Relaxed structures: GaAs/Al0.0625Ga0.9375As0.5625Sb0.4375 on GaAs(001)

Each layer is strained to the substrate's lattice, and an alloy is one quasirandom cell.

A superlattice of the two layers (Al2As39Ga46Sb9), relaxed in r2SCAN:
96
Lattice="7.9917 0 0 0 7.9917 0 0 0 35.0471" pbc="T T T"
Ga 4.02 0.006 0.645
Ga 3.998 3.994 0.631
Ga 7.967 0.069 0.709
Ga 0 3.922 0.691
As 2.012 0.014 2.074
As 5.978 0.015 2.118
As 2.013 3.981 2.082
As 5.981 3.983 2.088
Ga 2.018 1.995 3.52
Ga 5.977 2.005 3.534
Ga 1.998 5.996 3.489
Ga 5.994 5.988 3.508
As 0.004 2 4.927
As 0.004 5.993 4.923
As 3.992 5.992 4.926
As 3.994 2 4.96
Ga 0.001 0 6.349
Ga 0.003 3.997 6.351
Ga 3.994 4.003 6.362
Ga 3.995 7.985 6.36
As 1.996 3.998 7.776
As 5.996 3.998 7.776
As 1.996 7.99 7.776
As 5.996 7.989 7.776
Ga 1.997 2 9.194
Ga 5.995 1.998 9.198
Ga 1.997 5.992 9.196
Ga 5.995 5.994 9.2
As 0.003 1.999 10.617
As 3.993 1.999 10.616
As 0.003 5.991 10.614
As 3.993 5.992 10.617
Ga 3.986 0 12.034
Ga 0 3.998 12.039
Ga 3.996 3.995 12.041
Ga 0.009 7.987 12.029
As 5.997 7.985 13.427
As 1.996 3.997 13.463
As 5.996 3.997 13.458
As 1.994 7.987 13.47
Ga 6.006 1.978 14.846
Ga 1.988 2.002 14.884
Ga 1.998 5.986 14.898
Ga 5.992 6.008 14.866
As 4.016 1.98 16.264
As 7.972 1.985 16.306
As 4.013 5.999 16.306
As 7.971 6.006 16.308
Ga 4 0.017 17.727
Ga 4.074 3.966 17.676
Ga 7.897 3.996 17.706
Al 7.987 7.99 17.754
As 2.01 0.02 19.162
As 5.981 0.01 19.164
Sb 2.005 3.983 19.218
As 5.971 3.974 19.209
Ga 5.926 6.015 20.587
Ga 1.999 1.885 20.734
Ga 5.986 1.961 20.656
Ga 2.085 6.115 20.668
As 4.009 1.944 22.122
As 7.974 1.915 22.126
As 4.023 6.057 22.12
Sb 7.982 6.036 22.175
Ga 3.998 4.001 23.443
Ga 4.009 0.009 23.648
Ga 0.002 3.858 23.561
Ga 7.98 0.1 23.769
As 2.034 0.051 25.145
As 5.957 0.052 25.137
Sb 2.038 3.967 25.126
Sb 5.957 3.962 25.128
Ga 1.995 6.093 26.606
Ga 5.994 6.108 26.58
Ga 2.108 1.923 26.726
Ga 5.892 1.899 26.71
As 4.013 1.924 28.242
Sb 7.982 1.942 28.242
Sb 4.01 6.032 28.225
Sb 7.974 6.067 28.234
Ga 4.07 3.879 29.678
Ga 3.997 0.082 29.84
Ga 7.88 4.003 29.787
Al 0.005 0.008 29.982
As 2.044 0.05 31.336
As 5.952 0.034 31.321
Sb 2.019 3.969 31.258
As 5.938 3.958 31.259
Ga 5.881 5.98 32.668
Ga 5.984 2.006 32.787
Ga 2.127 6.075 32.752
Ga 2 1.942 32.877
Sb 7.979 5.999 34.197
As 4.015 1.994 34.261
As 7.968 1.986 34.259
As 4.025 6.004 34.254
